Relaxed point defects in La2Mo2O9 (P1)

Each is one defect in a periodic cell, named by the atoms that it adds and removes. Nearby atoms may have rearranged, and its site needn't be the most stable one. Unless it was free, the lattice is the bulk crystal's, which may come from another functional.

La in place of one Mo atom (La9Mo7O36, charge -3), loosely relaxed in r2SCAN:
52
Lattice="-0.2969 -7.0054 -7.063 6.8238 -7.2536 0.1261 -7.2722 -7.1497 0.3874" pbc="T T T"
Mo 3.216 -15.925 -6.762
O 0.808 -9.211 -6.803
La -0.636 -13.979 -6.689
O 2.24 -17.348 -6.199
O 3.309 -12.168 -5.688
O -3.67 -12.62 -5.465
O -2.565 -8.411 -5.476
O -4.031 -16.184 -5.209
O 5.793 -12.945 -5.163
O 1.269 -6.673 -5.08
O -1.129 -11.838 -4.991
La 1.226 -10.917 -4.838
La -6.091 -11.419 -4.657
O -0.864 -15.199 -4.418
O 1.017 -13.361 -4.383
Mo 4.412 -12.185 -4.263
Mo -2.681 -12.011 -4.128
O 0.061 -8.793 -4.061
O 5.831 -10.949 -3.694
O -3.762 -10.64 -3.732
O 3.331 -10.83 -3.524
Mo 0.905 -7.304 -3.413
Mo 0.451 -14.608 -3.225
La 4.608 -8.8 -3.209
O -4.885 -8.305 -3.205
O -2.887 -6.179 -3.201
O -2.801 -13.333 -2.946
La -2.362 -8.641 -2.934
O 1.315 -5.35 -2.865
O 2.362 -7.933 -2.655
O -1.47 -10.818 -2.574
O 1.155 -11.102 -2.125
O -0.413 -7.224 -2.138
O 0.046 -13.403 -1.956
O -0.503 -15.889 -1.868
La -0.025 -3.774 -1.357
Mo -0.355 -11.188 -1.072
O 4.258 -10.088 -1.01
La 3.192 -5.695 -1.049
O -4.276 -10.349 -0.884
La -3.816 -5.003 -0.932
O 4.535 -7.653 -0.822
O -1.577 -5.323 -0.617
O -2.628 -8.265 -0.529
O -1.743 -12.204 -0.375
O -4.928 -7.278 -0.383
O -0.353 -9.66 -0.237
O 1.153 -5.123 0.097
Mo -4.242 -8.887 0.168
O 2.142 -7.756 0.179
La -0.436 -14.385 0.289
O 0.726 -12.171 0.278

La in place of one Mo atom (La9Mo7O36, charge -1), loosely relaxed in r2SCAN:
52
Lattice="-0.2969 -7.0054 -7.063 6.8238 -7.2536 0.1261 -7.2722 -7.1497 0.3874" pbc="T T T"
Mo 3.255 -16.04 -6.778
Mo -4.341 -15.756 -6.612
La -0.458 -14.508 -6.388
O 1.612 -9.559 -6.303
O 2.15 -17.269 -6.095
O 2.994 -12.426 -5.613
O -2.48 -8.416 -5.559
O -1.523 -11.472 -5.459
O -3.097 -15.527 -5.353
O -4.103 -12.473 -5.386
O 5.589 -12.645 -5.331
O 0.98 -6.601 -5.121
La -6.248 -11.165 -4.575
La 0.847 -11.157 -4.641
O 0.419 -13.515 -4.375
O -0.262 -15.936 -4.336
Mo -2.81 -11.95 -4.306
Mo 4.212 -12.026 -4.336
O 3.214 -10.493 -3.989
O 0.07 -8.789 -3.93
O 5.693 -10.942 -3.53
O -3.743 -10.623 -3.542
Mo 0.882 -7.227 -3.467
O -2.532 -13.393 -3.296
La 4.638 -8.767 -3.235
O -4.595 -8.006 -3.077
Mo 0.555 -14.814 -3.018
O 3.939 -13.052 -2.907
O -1.226 -11.014 -2.92
O 1.349 -5.244 -2.889
La -2.221 -8.667 -2.818
O 2.42 -7.75 -2.768
O -0.459 -6.943 -2.238
O 1.245 -11.101 -2.096
O 0.292 -13.426 -1.829
O -0.368 -15.877 -1.748
La -0.532 -4.544 -1.468
Mo -0.422 -11.233 -1.247
La 3.035 -5.766 -1.046
O 4.227 -10.317 -0.946
O -3.502 -9.78 -0.88
O 4.496 -7.744 -0.936
La -4.165 -5.177 -0.815
O -0.649 -9.581 -0.67
O -2.512 -7.421 -0.729
O -1.839 -12.258 -0.642
O -1.96 -6.148 -0.23
O -5.025 -7.355 -0.111
O 0.925 -5.344 0.013
O 2.175 -7.828 0.099
La -0.629 -14.239 0.319
O 0.529 -12.003 0.294

La in place of one Mo atom (La9Mo7O36, charge +1), loosely relaxed in r2SCAN:
52
Lattice="-0.2969 -7.0054 -7.063 6.8238 -7.2536 0.1261 -7.2722 -7.1497 0.3874" pbc="T T T"
Mo -4.218 -15.502 -6.577
La -0.595 -14.563 -6.588
O 2.186 -17.305 -6.277
O 1.888 -9.112 -5.928
O 2.956 -12.321 -5.576
O -2.476 -8.356 -5.596
O 5.587 -12.375 -5.453
O -2.784 -15.273 -5.429
O -4.136 -12.47 -5.423
O -1.567 -11.429 -5.436
O 0.884 -6.577 -5.111
La 0.828 -10.98 -4.79
La -6.227 -11.237 -4.708
O 0.192 -16.034 -4.553
O 0.207 -13.388 -4.377
Mo 4.218 -11.819 -4.385
Mo -2.898 -11.845 -4.317
O 3.189 -10.363 -3.928
O 0.001 -8.749 -3.926
O -3.865 -10.474 -3.663
O 5.751 -10.681 -3.605
Mo 0.691 -14.775 -3.413
Mo 0.863 -7.206 -3.435
O -2.767 -13.2 -3.165
La 4.581 -8.569 -3.247
O -4.453 -7.579 -3.127
O 4.161 -12.84 -2.935
O -1.39 -10.893 -2.907
La -2.251 -8.608 -2.877
O 1.302 -5.27 -2.934
O 2.375 -7.763 -2.727
O 1.013 -11.686 -2.327
O -0.424 -6.982 -2.144
O -0.356 -14.988 -1.992
La -0.629 -4.497 -1.658
Mo -0.493 -11.26 -1.329
O 4.265 -10.202 -1.054
La 3.059 -5.663 -1.113
O 4.504 -7.676 -0.947
La -4.108 -5.077 -0.861
O -1.806 -12.353 -0.758
O -3.521 -9.68 -0.754
O -2.558 -7.261 -0.807
O -0.543 -9.596 -0.732
O -1.956 -6.039 -0.259
O -5.07 -7.264 -0.224
O 1.222 -4.029 -0.216
O 0.883 -5.444 0.019
O 0.518 -12.087 0.135
O 2.184 -7.762 0.136
La 6.604 -7.086 0.093
Mo 3.55 -8.962 0.24

La in place of one Mo atom (La9Mo7O36, charge -2, atomic moments summing to 0.9 μB), loosely relaxed in r2SCAN:
52
Lattice="-0.2969 -7.0054 -7.063 6.8238 -7.2536 0.1261 -7.2722 -7.1497 0.3874" pbc="T T T"
Mo 3.226 -16.022 -6.798
Mo -4.416 -15.773 -6.672
La -0.581 -14.212 -6.52
O 1.365 -9.449 -6.441
O 2.179 -17.309 -6.115
O 3.105 -12.325 -5.714
O -2.443 -8.458 -5.618
O -3.966 -12.524 -5.393
O -3.368 -15.626 -5.255
O 5.663 -12.758 -5.322
O -1.319 -11.95 -5.2
O 1.059 -6.638 -5.105
La 0.967 -11.173 -4.653
La -6.186 -11.28 -4.641
O 0.763 -13.561 -4.394
Mo 4.275 -12.131 -4.354
O -0.537 -15.746 -4.339
Mo -2.782 -12.023 -4.173
O 3.242 -10.633 -3.868
O 0.028 -8.808 -3.921
O 5.722 -11.025 -3.581
O -3.692 -10.587 -3.625
Mo 0.878 -7.283 -3.443
La 4.628 -8.828 -3.206
Mo 0.51 -14.837 -3.084
O 3.885 -13.306 -3.087
O -4.687 -8.194 -3.053
O -2.77 -13.377 -3.027
O 1.453 -5.226 -2.92
O -1.276 -11.002 -2.825
La -2.266 -8.673 -2.695
O 2.38 -7.854 -2.726
O -0.373 -6.919 -2.182
O 1.248 -11.236 -2.131
O 0.049 -13.53 -1.909
O -0.363 -16.046 -1.743
La -0.227 -4.127 -1.483
Mo -0.375 -11.26 -1.199
La 3.149 -5.758 -1.083
O 4.195 -10.24 -1.019
O 4.527 -7.722 -0.942
La -3.981 -5.223 -0.853
O -3.616 -9.983 -0.813
O -0.534 -9.602 -0.61
O -2.534 -7.615 -0.641
O -1.782 -12.236 -0.522
O -1.747 -5.565 -0.458
O -5.031 -7.338 -0.238
O 1.036 -5.245 0.013
O 2.169 -7.805 0.108
La -0.589 -14.334 0.313
O 0.619 -12.103 0.262

La in place of one Mo atom (La9Mo7O36, atomic moments summing to 0.8 μB), loosely relaxed in r2SCAN:
52
Lattice="-0.2969 -7.0054 -7.063 6.8238 -7.2536 0.1261 -7.2722 -7.1497 0.3874" pbc="T T T"
Mo -4.1 -15.704 -6.673
Mo 2.879 -15.76 -6.495
O 1.77 -9.469 -6.288
O 3.061 -12.467 -5.707
O -3.946 -12.451 -5.552
O -1.369 -12.006 -5.473
O -2.576 -8.198 -5.469
O 1.645 -16.286 -5.253
O -2.953 -15.602 -5.335
O 5.735 -12.03 -5.163
O 0.883 -6.589 -5.177
La -5.975 -11.295 -4.772
La 0.833 -11.115 -4.79
O 0.554 -13.79 -4.707
Mo 4.15 -12.106 -4.373
Mo -2.726 -12.063 -4.274
O 0.088 -8.819 -4.032
O 3.387 -10.605 -3.773
O -3.673 -10.66 -3.662
O -0.33 -16.563 -3.496
Mo 0.93 -7.268 -3.507
Mo 0.665 -15.022 -3.432
O -2.748 -13.425 -3.16
O 3.915 -13.404 -3.199
O -1.222 -11.091 -3.049
O 1.536 -5.318 -3.028
O 2.46 -7.879 -2.896
La -2.194 -8.707 -2.844
O -4.609 -8.066 -2.818
La 4.731 -8.792 -2.748
O -1.211 -4.184 -2.685
O 1.195 -11.727 -2.406
O -0.361 -7.023 -2.262
O -0.232 -14.256 -2.137
La 0.97 -3.348 -1.517
Mo -0.305 -11.324 -1.353
O -1.443 -4.636 -1.446
La 3.177 -5.722 -1.19
La -3.958 -5.505 -1.062
O -0.542 -1.927 -1.117
O -3.577 -10.006 -0.862
O -0.456 -9.637 -0.901
O -1.667 -12.315 -0.699
O 4.321 -7.608 -0.732
O -2.569 -7.503 -0.711
O 3.365 -10.204 -0.422
O 1.928 -7.601 -0.152
O -5.053 -7.414 -0.137
O 1.074 -5.015 -0.03
O 0.746 -12.036 0.087
La 6.586 -7.2 0.106
La -0.32 -6.951 0.142

La in place of one Mo atom (La9Mo7O36, charge +2, atomic moments summing to 0.9 μB), loosely relaxed in r2SCAN:
52
Lattice="-0.2969 -7.0054 -7.063 6.8238 -7.2536 0.1261 -7.2722 -7.1497 0.3874" pbc="T T T"
La -0.034 -14.461 -6.672
Mo 3.131 -15.982 -6.603
Mo -4.438 -15.834 -6.638
La -0.863 -21.17 -6.549
O 1.496 -9.646 -6.41
O 1.617 -16.497 -5.808
O 3.221 -12.231 -5.767
O -4.012 -12.441 -5.585
O -2.547 -8.239 -5.482
O -3.258 -15.496 -5.385
O 5.775 -12.554 -5.243
O -1.276 -12.407 -5.198
O 1.154 -6.531 -4.941
La 0.915 -11.25 -4.7
O 1.197 -13.666 -4.586
La -6.224 -11.11 -4.491
Mo -2.821 -12.13 -4.325
Mo 4.275 -12.053 -4.328
O -0.46 -15.826 -4.157
O -0.133 -8.929 -4.174
O 3.198 -10.606 -3.851
O -3.576 -10.54 -3.919
Mo 0.832 -7.564 -3.553
O 5.647 -10.909 -3.449
La 4.586 -8.752 -3.355
Mo 0.707 -14.758 -3.294
O 3.907 -13.275 -3.069
O -3.108 -13.326 -3.046
O -1.316 -11.102 -2.931
La -2.331 -8.79 -2.933
O 2.292 -8.191 -2.867
O -4.73 -8.356 -2.811
O 1.462 -4.431 -2.666
O 1.16 -11.449 -2.28
O -0.166 -6.889 -2.249
O -0.083 -13.854 -2.022
La -0.389 -4.177 -1.394
Mo -0.414 -11.251 -1.296
O 6.086 -8.998 -1.238
La 3.104 -5.239 -1.186
O 4.888 -8.162 -1.011
La -4.117 -5.276 -0.995
O -3.421 -9.824 -0.856
O -0.532 -9.546 -0.85
O -2.37 -7.288 -0.75
O -1.755 -12.272 -0.584
O 3.929 -10.492 -0.419
O -1.785 -6.153 -0.395
O 2.623 -7.56 -0.329
O -5.017 -7.396 -0.173
O 1.009 -5.308 0.032
O 0.652 -12.004 0.164

La in place of one Mo atom (La9Mo7O36, charge +3), loosely relaxed in r2SCAN:
52
Lattice="-0.2969 -7.0054 -7.063 6.8238 -7.2536 0.1261 -7.2722 -7.1497 0.3874" pbc="T T T"
Mo 2.924 -16.104 -6.786
La -0.431 -7.393 -6.744
Mo -3.624 -15.818 -6.592
O -5.093 -14.846 -6.335
O -1.595 -11.692 -5.969
O 1.394 -16.307 -5.853
O 3.093 -12.268 -5.677
O -2.6 -8.857 -5.695
O -2.138 -15.632 -5.553
O -4.076 -11.923 -5.49
La 0.885 -11.126 -4.986
O 2.74 -9.469 -4.991
O -6.491 -13.145 -4.839
O -1.729 -6.492 -4.793
O 0.321 -13.519 -4.608
La -6.038 -10.826 -4.496
O 0.154 -8.4 -4.458
Mo 4.253 -12.22 -4.331
Mo -2.733 -11.769 -4.266
O 5.6 -11.022 -4.304
O 3.007 -10.43 -3.862
O -1.215 -10.792 -3.74
Mo 0.847 -6.89 -3.636
O -2.569 -13.305 -3.455
La 4.571 -8.651 -3.545
O -0.112 -15.891 -3.339
O -3.748 -10.666 -3.245
La -2.057 -8.563 -3.205
O 2.446 -14.742 -3.121
Mo 0.756 -14.378 -3.068
O 2.433 -7.372 -3.1
O 1.163 -5.004 -2.902
O 3.96 -12.486 -2.58
O 0.936 -12.03 -2.534
O -0.372 -6.953 -2.238
La -0.683 -4.402 -1.497
O 0.425 -14.137 -1.292
Mo -0.25 -11.382 -1.289
O -0.493 -9.627 -1.314
O 5.862 -9.24 -1.284
La 3.015 -5.4 -1.33
O 4.779 -8.265 -1.056
O -1.746 -12.244 -1.03
O -2.725 -7.846 -0.925
O 3.34 -10.524 -0.752
La -4.141 -5.705 -0.686
O 2.531 -7.559 -0.421
O -3.683 -10.355 -0.223
O 1.016 -5.096 -0.124
O 0.644 -11.693 0.206
La 0.104 -7.508 0.245
O -1.719 -5.759 0.195

La in place of one Mo atom (La9Mo7O36, charge +1), loosely relaxed in HSE06:
52
Lattice="-0.2969 -7.0054 -7.063 6.8238 -7.2536 0.1261 -7.2722 -7.1497 0.3874" pbc="T T T"
Mo -4.219 -15.501 -6.576
La -0.6 -14.564 -6.591
O 2.216 -17.307 -6.29
O 1.915 -9.142 -5.946
O -2.478 -8.361 -5.621
O 2.957 -12.314 -5.547
O 5.567 -12.33 -5.464
O -2.794 -15.276 -5.445
O -4.14 -12.453 -5.393
O -1.566 -11.437 -5.378
O 0.818 -6.578 -5.095
La 0.839 -10.988 -4.786
La -6.244 -11.244 -4.693
O 0.225 -16.04 -4.576
O 0.216 -13.4 -4.386
Mo 4.219 -11.803 -4.382
Mo -2.904 -11.842 -4.3
O 3.205 -10.359 -3.933
O 0.015 -8.759 -3.907
O 5.756 -10.677 -3.601
O -3.851 -10.479 -3.642
Mo 0.695 -14.782 -3.433
Mo 0.849 -7.221 -3.44
O -2.76 -13.191 -3.169
La 4.582 -8.577 -3.231
O 2.368 -14.814 -3.03
O 4.172 -12.82 -2.949
O -1.387 -10.872 -2.873
La -2.261 -8.608 -2.873
O 1.29 -5.285 -2.932
O 2.373 -7.746 -2.766
O 0.998 -11.673 -2.311
O -0.421 -6.998 -2.154
O -0.338 -14.983 -2.015
La -0.633 -4.53 -1.675
Mo -0.497 -11.248 -1.323
O 4.269 -10.194 -1.061
La 3.045 -5.695 -1.093
O 4.506 -7.668 -0.954
O -1.799 -12.327 -0.751
O -3.527 -9.641 -0.765
O -2.559 -7.255 -0.813
La -4.116 -5.073 -0.845
O -0.536 -9.604 -0.711
O -1.963 -6.053 -0.279
O -5.063 -7.255 -0.182
O 1.214 -4.077 -0.212
O 0.876 -5.474 0.003
O 0.518 -12.077 0.138
O 2.195 -7.795 0.105
Mo 3.561 -8.974 0.23
La -0.679 -14.191 0.465

La in place of one Mo atom (La9Mo7O36, atomic moments summing to 0.8 μB), loosely relaxed in HSE06:
52
Lattice="-0.2969 -7.0054 -7.063 6.8238 -7.2536 0.1261 -7.2722 -7.1497 0.3874" pbc="T T T"
Mo 2.866 -15.762 -6.493
O 1.794 -9.498 -6.301
O 3.066 -12.442 -5.683
O -3.931 -12.437 -5.546
O -2.596 -8.193 -5.498
O -2.975 -15.611 -5.38
O -1.352 -12.01 -5.44
O 1.654 -16.312 -5.273
O 0.839 -6.585 -5.151
O 5.722 -12.006 -5.141
La -5.98 -11.32 -4.763
La 0.836 -11.118 -4.772
O 0.53 -13.84 -4.714
Mo 4.149 -12.084 -4.366
Mo -2.721 -12.058 -4.278
O 0.112 -8.819 -4.02
O 3.409 -10.592 -3.762
O -3.649 -10.668 -3.666
O -0.306 -16.573 -3.493
Mo 0.927 -7.28 -3.508
Mo 0.658 -15.034 -3.431
O -2.746 -13.406 -3.178
O 3.926 -13.369 -3.196
O -1.215 -11.08 -3.038
O 1.533 -5.329 -3.022
O -4.61 -8.041 -2.859
O 2.459 -7.864 -2.918
La -2.196 -8.698 -2.817
La 4.731 -8.783 -2.724
O -1.218 -4.174 -2.65
O 1.179 -11.741 -2.396
O -0.337 -7.044 -2.259
O -0.225 -14.277 -2.145
La 0.961 -3.368 -1.504
Mo -0.311 -11.332 -1.356
O -1.453 -4.636 -1.441
La 3.172 -5.734 -1.184
La -3.973 -5.517 -1.054
O -0.526 -1.91 -1.112
O -3.597 -9.971 -0.897
O -0.45 -9.671 -0.889
O 4.323 -7.603 -0.757
O -1.664 -12.316 -0.714
O -2.574 -7.491 -0.724
O 3.364 -10.169 -0.439
O 1.94 -7.594 -0.144
O -5.053 -7.43 -0.128
O 1.084 -5.02 -0.017
O 0.741 -12.049 0.08
La 6.578 -7.191 0.084
La -0.31 -6.931 0.137
Mo -3.819 -8.707 0.375

La in place of one Mo atom (La9Mo7O36, charge -1), loosely relaxed in HSE06:
52
Lattice="-0.2969 -7.0054 -7.063 6.8238 -7.2536 0.1261 -7.2722 -7.1497 0.3874" pbc="T T T"
Mo 3.268 -16.054 -6.792
Mo -4.344 -15.757 -6.592
La -0.435 -14.501 -6.382
O 1.647 -9.576 -6.284
O 2.183 -17.275 -6.115
O 2.987 -12.41 -5.601
O -2.478 -8.424 -5.595
O 5.557 -12.611 -5.355
O -4.108 -12.46 -5.367
O -1.524 -11.476 -5.413
O -3.111 -15.536 -5.348
O 0.92 -6.589 -5.099
La -6.264 -11.178 -4.572
La 0.85 -11.176 -4.629
O 0.417 -13.519 -4.372
O -0.236 -15.927 -4.349
Mo 4.206 -12.017 -4.342
Mo -2.819 -11.944 -4.298
O 3.219 -10.502 -3.98
O 0.083 -8.788 -3.911
O 5.691 -10.945 -3.541
O -3.727 -10.626 -3.527
Mo 0.868 -7.237 -3.47
O -2.539 -13.379 -3.31
La 4.634 -8.776 -3.235
O -4.611 -8.007 -3.085
Mo 0.556 -14.806 -3.023
O 3.94 -13.051 -2.938
O -1.215 -10.996 -2.896
O 1.335 -5.246 -2.881
La -2.23 -8.677 -2.789
O 2.414 -7.725 -2.797
O -0.457 -6.956 -2.246
O 1.237 -11.107 -2.082
O -0.376 -15.849 -1.775
O 0.319 -13.431 -1.837
La -0.548 -4.593 -1.496
Mo -0.413 -11.225 -1.249
O 4.235 -10.312 -0.958
O 4.494 -7.739 -0.951
La 3.034 -5.795 -1.024
O -3.506 -9.745 -0.864
La -4.166 -5.18 -0.806
O -1.818 -12.245 -0.653
O -0.637 -9.594 -0.66
O -2.513 -7.403 -0.726
O -1.959 -6.156 -0.239
O -5.028 -7.36 -0.063
O 0.921 -5.371 0.003
O 2.187 -7.858 0.079
La -0.636 -14.2 0.288
O 0.535 -11.996 0.292

La in place of one Mo atom (La9Mo7O36, charge -3), loosely relaxed in HSE06:
52
Lattice="-0.2969 -7.0054 -7.063 6.8238 -7.2536 0.1261 -7.2722 -7.1497 0.3874" pbc="T T T"
Mo 3.219 -15.932 -6.768
O 0.828 -9.229 -6.817
La -0.639 -13.966 -6.697
O 2.26 -17.348 -6.212
O 3.309 -12.167 -5.685
O -2.569 -8.424 -5.5
O -3.661 -12.615 -5.439
O -4.018 -16.184 -5.252
O 5.766 -12.939 -5.161
O 1.245 -6.673 -5.06
O -1.141 -11.804 -4.962
La 1.235 -10.923 -4.858
La -6.109 -11.439 -4.651
O -0.863 -15.185 -4.403
O 0.991 -13.36 -4.378
Mo 4.406 -12.172 -4.274
Mo -2.686 -11.995 -4.122
O 0.093 -8.793 -4.05
O 5.82 -10.954 -3.703
O -3.756 -10.637 -3.728
O 3.332 -10.814 -3.556
Mo 0.908 -7.312 -3.409
Mo 0.448 -14.598 -3.23
La 4.621 -8.803 -3.195
O -4.899 -8.278 -3.218
O -2.878 -6.152 -3.213
O -2.798 -13.304 -2.947
La -2.366 -8.637 -2.933
O 1.299 -5.355 -2.86
O 2.368 -7.913 -2.68
O -1.471 -10.791 -2.54
O 1.146 -11.115 -2.087
O -0.397 -7.236 -2.136
O 0.058 -13.43 -1.956
O -0.502 -15.906 -1.868
La -0.027 -3.781 -1.369
Mo -0.359 -11.19 -1.066
O 4.249 -10.088 -1.013
La 3.212 -5.702 -1.036
O -4.27 -10.346 -0.877
La -3.82 -4.995 -0.901
O 4.534 -7.661 -0.831
O -2.649 -8.262 -0.571
O -1.574 -5.32 -0.602
O -1.721 -12.225 -0.384
O -4.927 -7.291 -0.355
O -0.366 -9.693 -0.218
O 1.152 -5.132 0.088
Mo -4.239 -8.893 0.156
O 2.156 -7.777 0.171
La -0.436 -14.381 0.273
O 0.723 -12.177 0.293

La in place of one Mo atom (La9Mo7O36, charge +3), loosely relaxed in HSE06:
52
Lattice="-0.2969 -7.0054 -7.063 6.8238 -7.2536 0.1261 -7.2722 -7.1497 0.3874" pbc="T T T"
Mo 2.925 -16.088 -6.785
La -0.181 -14.508 -6.799
La -0.424 -7.407 -6.739
Mo -3.637 -15.802 -6.621
O -5.094 -14.853 -6.344
O -1.602 -11.706 -5.986
O 1.414 -16.303 -5.859
O -2.605 -8.819 -5.711
O -2.176 -15.604 -5.566
O 3.09 -12.275 -5.624
O -4.07 -11.908 -5.513
La 0.892 -11.147 -4.955
O 2.745 -9.499 -4.983
O -6.479 -13.157 -4.815
O -1.729 -6.472 -4.799
O 0.303 -13.537 -4.567
La -6.023 -10.841 -4.5
O 0.143 -8.386 -4.449
Mo 4.264 -12.216 -4.314
Mo -2.741 -11.754 -4.293
O 5.597 -11.02 -4.312
O 3.011 -10.409 -3.863
O -1.236 -10.778 -3.781
La 4.559 -8.652 -3.56
Mo 0.849 -6.899 -3.631
O -2.6 -13.281 -3.501
O -0.082 -15.923 -3.334
O -3.751 -10.671 -3.28
O 2.448 -14.748 -3.154
La -2.046 -8.568 -3.215
Mo 0.766 -14.419 -3.062
O 2.418 -7.378 -3.101
O 1.163 -5.005 -2.891
O 3.976 -12.483 -2.577
O 0.917 -11.997 -2.499
O -0.357 -6.961 -2.24
La -0.665 -4.401 -1.481
O 0.458 -14.159 -1.3
Mo -0.261 -11.375 -1.268
O -0.522 -9.641 -1.287
O 5.879 -9.252 -1.265
La 3.005 -5.388 -1.322
O 4.82 -8.282 -1.056
O -1.74 -12.248 -1.046
O -2.76 -7.855 -0.951
O 3.335 -10.497 -0.73
La -4.134 -5.683 -0.685
O 2.537 -7.562 -0.417
O -3.71 -10.333 -0.23
O 1.031 -5.111 -0.108
O 0.623 -11.707 0.215
O -1.706 -5.761 0.178

La in place of one Mo atom (La9Mo7O36, charge +2, atomic moments summing to 0.8 μB), loosely relaxed in HSE06:
52
Lattice="-0.2969 -7.0054 -7.063 6.8238 -7.2536 0.1261 -7.2722 -7.1497 0.3874" pbc="T T T"
La -0.013 -14.445 -6.68
Mo 3.109 -15.99 -6.605
Mo -4.462 -15.851 -6.627
O 1.48 -9.653 -6.422
O 1.627 -16.495 -5.803
O 3.22 -12.22 -5.75
O -3.978 -12.457 -5.58
O -2.574 -8.277 -5.495
O -3.301 -15.532 -5.373
O 5.759 -12.55 -5.24
O -1.268 -12.403 -5.154
O 1.126 -6.532 -4.929
La 0.937 -11.256 -4.702
O 1.191 -13.678 -4.59
La -6.242 -11.118 -4.479
Mo -2.814 -12.136 -4.322
Mo 4.275 -12.051 -4.331
O -0.136 -8.94 -4.17
O -0.467 -15.819 -4.143
O -3.557 -10.556 -3.924
O 3.218 -10.612 -3.844
Mo 0.826 -7.583 -3.566
O 5.656 -10.918 -3.439
Mo 0.709 -14.77 -3.314
La 4.579 -8.752 -3.345
O 3.894 -13.267 -3.103
O -3.105 -13.316 -3.048
La -2.347 -8.811 -2.955
O -1.322 -11.083 -2.892
O 2.288 -8.187 -2.907
O -4.743 -8.368 -2.848
O 1.468 -4.397 -2.654
O 1.143 -11.443 -2.267
O -0.126 -6.902 -2.258
O -0.039 -13.877 -2.035
La -0.354 -4.142 -1.387
Mo -0.414 -11.231 -1.288
O 6.076 -8.982 -1.222
La 3.102 -5.236 -1.181
O 4.89 -8.172 -1
La -4.129 -5.275 -0.989
O -3.437 -9.814 -0.838
O -0.521 -9.553 -0.817
O -2.356 -7.24 -0.783
O -1.735 -12.262 -0.584
O 3.896 -10.482 -0.419
O -1.77 -6.121 -0.44
O 2.617 -7.569 -0.327
O -5.004 -7.407 -0.165
O 1.017 -5.306 0.024
O 0.653 -12.008 0.159
La -0.562 -14.139 0.494

La in place of one Mo atom (La9Mo7O36, charge -2, atomic moments summing to 0.9 μB), loosely relaxed in HSE06:
52
Lattice="-0.2969 -7.0054 -7.063 6.8238 -7.2536 0.1261 -7.2722 -7.1497 0.3874" pbc="T T T"
Mo -4.417 -15.778 -6.659
La -0.57 -14.187 -6.547
O 1.393 -9.465 -6.434
O 2.202 -17.312 -6.138
O 3.102 -12.301 -5.707
O -2.454 -8.462 -5.649
O -3.966 -12.515 -5.37
O -3.379 -15.642 -5.262
O 5.633 -12.746 -5.329
O -1.333 -11.904 -5.181
O 1.015 -6.633 -5.086
La 0.982 -11.183 -4.655
La -6.195 -11.301 -4.636
O 0.718 -13.571 -4.394
Mo 4.271 -12.121 -4.354
O -0.532 -15.762 -4.329
Mo -2.785 -12.006 -4.172
O 3.245 -10.636 -3.866
O 0.069 -8.82 -3.91
O 5.713 -11.031 -3.577
O -3.681 -10.586 -3.614
Mo 0.874 -7.296 -3.442
La 4.623 -8.833 -3.201
Mo 0.504 -14.843 -3.094
O 3.875 -13.293 -3.111
O -4.708 -8.187 -3.066
O -2.757 -13.357 -3.047
O 1.431 -5.216 -2.917
O -1.278 -10.985 -2.794
La -2.276 -8.673 -2.671
O 2.385 -7.826 -2.748
O -0.365 -6.954 -2.193
O 1.231 -11.256 -2.114
O 0.069 -13.561 -1.912
O -0.372 -16.06 -1.742
La -0.212 -4.124 -1.494
Mo -0.375 -11.256 -1.198
La 3.14 -5.767 -1.079
O 4.203 -10.23 -1.029
O 4.523 -7.715 -0.952
O -3.604 -9.952 -0.805
La -3.985 -5.218 -0.835
O -0.521 -9.628 -0.587
O -2.513 -7.601 -0.637
O -1.767 -12.241 -0.533
O -1.744 -5.567 -0.471
O -5.016 -7.34 -0.203
O 1.032 -5.257 0.004
O 2.185 -7.827 0.096
La -0.587 -14.313 0.292
O 0.617 -12.106 0.268
Mo 3.527 -9.026 0.25

One Mo vacancy (La8Mo7O36, charge -4), loosely relaxed in r2SCAN:
51
Lattice="-0.2969 -7.0054 -7.063 6.8238 -7.2536 0.1261 -7.2722 -7.1497 0.3874" pbc="T T T"
Mo 3.134 -16.007 -6.712
Mo -4.312 -15.712 -6.637
La -0.463 -14.143 -6.516
O 1.653 -9.503 -6.314
O 2.006 -17.089 -5.848
O 3.173 -12.241 -5.732
O -2.519 -8.413 -5.526
O -4.065 -12.461 -5.4
O -3.14 -15.467 -5.33
O 5.667 -12.754 -5.305
O -1.424 -11.907 -5.274
O 0.99 -6.721 -5.202
La 0.915 -11.141 -4.735
La -6.267 -11.351 -4.517
O 0.742 -13.486 -4.382
O -0.491 -15.705 -4.294
Mo 4.303 -12.062 -4.309
Mo -2.833 -12.059 -4.191
O -0.03 -8.847 -4.082
O 3.214 -10.605 -3.85
O 5.702 -10.958 -3.638
O -3.715 -10.658 -3.514
Mo 0.928 -7.338 -3.49
Mo 0.55 -14.788 -3.063
O -2.704 -13.445 -3.094
O 3.853 -13.265 -3.073
La 4.681 -8.875 -3.089
O -4.668 -8.211 -3.092
O 1.561 -5.501 -3.034
O -1.262 -11.006 -2.861
La -2.203 -8.653 -2.885
O 2.389 -8.071 -2.853
O -0.331 -7.143 -2.211
O 1.232 -11.026 -2.078
O 0.321 -13.381 -1.866
O -0.407 -15.771 -1.726
Mo -0.4 -11.188 -1.2
La 2.993 -5.684 -1.026
La -4.104 -5.186 -0.953
O 3.969 -10.252 -0.872
O -3.454 -9.794 -0.859
O 4.467 -7.704 -0.861
O -2.526 -7.409 -0.79
O -1.794 -12.243 -0.582
O -0.635 -9.563 -0.584
O -2.013 -6.077 -0.413
O -5.001 -7.33 -0.183
O 2.105 -7.773 0.02
O 1.057 -5.264 0.136
La -0.621 -14.258 0.273
O 0.603 -11.999 0.291
